Relaxed structures: P3221 SiO2(10-10) on P21/c TaON(100)

1 cell of SiO2(10-10) on 1 of TaON(100), with [1-210] along [010]; the film is strained by +3.2% and −3.9% in the plane and +0.7% along its normal. The learned potential PET-MAD placed the film on the substrate, for up to three pairs of terminations. DFT then relaxed up to 6 Å on each side of the interface, with the rest of the substrate held and the rest of the film rigid, and the same atoms of each slab alone.

The strained slab of P3221 SiO2(10-10) alone (30 O and 15 Si atoms), relaxed in r2SCAN+rVV10:
45
Lattice="5.0313 0 0 0 5.1739 0 0 0 34.56" pbc="T T F"
O 0.904 3.759 6.811
O 2.52 0.899 6.901
Si 1.277 5.08 7.494
O 0.06 1.016 7.725
Si 3.672 1.623 7.678
O 3.42 2.799 8.684
O 1.852 4.91 9.062
Si 2.474 3.6 9.749
O 1.397 2.54 10.306
O 3.404 4.115 10.967
O 4.457 1.282 11.459
Si 0.905 1.89 11.695
Si 3.423 0.173 12.022
O 1.935 0.755 12.246
O 0.851 3.058 12.805
O 3.976 4.781 13.426
Si 4.939 3.613 13.986
O 3.977 2.445 14.549
O 0.851 4.171 15.166
O 1.935 1.297 15.729
Si 3.423 1.879 15.952
Si 0.908 0.173 16.272
O 4.451 0.755 16.495
O 3.367 3.058 17.055
O 1.46 4.781 17.675
Si 2.424 3.613 18.235
O 1.461 2.445 18.798
O 3.367 4.171 19.415
O 4.451 1.297 19.978
Si 0.907 1.879 20.201
Si 3.423 0.173 20.521
O 1.935 0.755 20.744
O 0.851 3.058 21.304
O 3.958 4.765 21.927
Si 4.927 3.6 22.478
O 3.992 2.397 23.031
O 0.817 4.156 23.677
O 2.05 1.183 24.341
Si 3.502 1.87 24.47
Si 0.948 0.109 24.825
O 4.572 0.838 25.077
O 3.362 3.144 25.476
O 1.361 4.585 26.226
Si 2.264 3.335 26.654
O 2.055 2.399 27.816

The interface (16 N, 46 O, 15 Si and 16 Ta atoms), relaxed in r2SCAN+rVV10:
93
Lattice="5.0313 0 0 0 5.1739 0 0 0 53.76" pbc="T T F"
O 1.169 0.209 6.895
O 1.349 2.797 6.894
Ta 2.158 1.401 8.036
Ta 0.357 3.987 8.04
N 3.767 0.172 8.627
N 3.779 2.757 8.63
N 1.295 0.059 9.381
N 1.22 2.645 9.382
Ta 4.754 1.399 9.996
Ta 2.793 3.986 9.994
O 3.395 2.288 11.122
O 4.152 4.875 11.121
O 0.858 1.373 11.775
O 1.659 3.96 11.774
Ta 2.291 2.242 12.879
Ta 0.225 4.829 12.879
N 3.742 0.995 13.61
N 3.805 3.582 13.61
N 1.29 0.886 14.169
N 1.226 3.473 14.169
Ta 4.807 2.226 14.9
Ta 2.74 4.813 14.9
O 4.168 0.496 16.025
O 3.379 3.083 16.025
O 0.864 2.208 16.642
O 1.652 4.795 16.642
Ta 0.225 0.478 17.767
Ta 2.291 3.065 17.767
N 3.742 1.818 18.498
N 3.805 4.405 18.498
N 1.29 1.709 19.057
N 1.226 4.296 19.057
Ta 2.74 0.463 19.788
Ta 4.807 3.049 19.788
O 4.171 1.307 20.905
O 3.381 3.917 20.915
O 1.656 0.442 21.542
O 0.873 3.026 21.524
Ta 0.22 1.28 22.649
Ta 2.261 3.91 22.666
N 3.749 2.639 23.307
N 3.824 0.032 23.423
N 1.244 2.542 23.951
N 1.22 5.139 23.982
Ta 2.776 1.366 24.579
Ta 4.783 3.809 24.778
O 3.743 2.407 25.816
O 3.294 4.968 25.868
O 0.951 3.724 26.35
Si 2.162 4.562 27.001
O 1.465 0.792 27.467
O 2.965 3.948 28.239
O 4.357 1.798 28.718
Si 0.788 1.153 28.902
Si 3.245 2.798 29.331
O 1.826 2.114 29.676
O 0.634 4.992 29.804
O 3.808 3.406 30.715
Si 4.838 4.577 31.126
O 3.96 0.646 31.663
O 0.825 4.094 32.28
O 1.909 1.794 32.843
Si 3.397 1.212 33.066
Si 0.882 2.918 33.386
O 4.425 2.336 33.609
O 3.341 0.034 34.169
O 1.434 3.484 34.789
Si 2.398 4.652 35.349
O 1.435 0.646 35.912
O 3.341 4.094 36.529
O 4.425 1.794 37.092
Si 0.881 1.212 37.315
Si 3.397 2.918 37.635
O 1.909 2.336 37.858
O 0.825 0.034 38.418
O 3.95 3.484 39.038
Si 4.913 4.652 39.599
O 3.951 0.646 40.161
O 0.825 4.094 40.778
O 1.909 1.794 41.341
Si 3.397 1.212 41.564
Si 0.879 2.928 41.886
O 4.433 2.319 42.13
O 3.375 5.158 42.625
O 1.37 3.573 43.279
Si 2.449 4.63 43.836
O 1.822 0.748 44.55
O 3.398 3.827 44.9
O 0.061 2.074 45.87
Si 3.658 2.654 45.907
Si 1.255 0.939 46.117
O 2.514 1.932 46.701
O 0.859 4.824 46.843

The strained slab of P3221 SiO2(10-10) alone (30 O and 15 Si atoms), relaxed in r2SCAN+rVV10:
45
Lattice="5.0313 0 0 0 5.1739 0 0 0 34.56" pbc="T T F"
O 1.786 3.023 6.872
Si 2.16 4.02 7.936
O 1.356 0.137 8.453
O 3.44 3.9 8.925
O 0.408 2.312 9.598
Si 1.403 1.05 9.787
Si 3.952 2.81 10.002
O 2.9 1.589 10.067
O 0.918 0.166 11.046
O 4.061 3.521 11.451
Si 4.953 4.689 12.131
O 3.944 0.624 12.72
O 0.816 4.083 13.329
O 1.9 1.783 13.892
Si 3.388 1.201 14.115
Si 0.872 2.907 14.435
O 4.416 2.325 14.658
O 3.332 0.022 15.218
O 1.425 3.473 15.838
Si 2.388 4.641 16.399
O 1.426 0.635 16.961
O 3.332 4.083 17.578
O 4.416 1.783 18.141
Si 0.872 1.201 18.364
Si 3.388 2.907 18.684
O 1.9 2.325 18.908
O 0.816 0.022 19.467
O 3.941 3.473 20.087
Si 4.904 4.641 20.648
O 3.941 0.635 21.21
O 0.816 4.083 21.827
O 1.9 1.783 22.39
Si 3.388 1.201 22.613
Si 0.869 2.917 22.935
O 4.423 2.308 23.179
O 3.366 5.147 23.674
O 1.36 3.562 24.328
Si 2.44 4.619 24.885
O 1.812 0.737 25.599
O 3.389 3.816 25.949
O 0.051 2.063 26.919
Si 3.649 2.643 26.956
Si 1.246 0.928 27.166
O 2.505 1.921 27.75
O 0.849 4.813 27.892
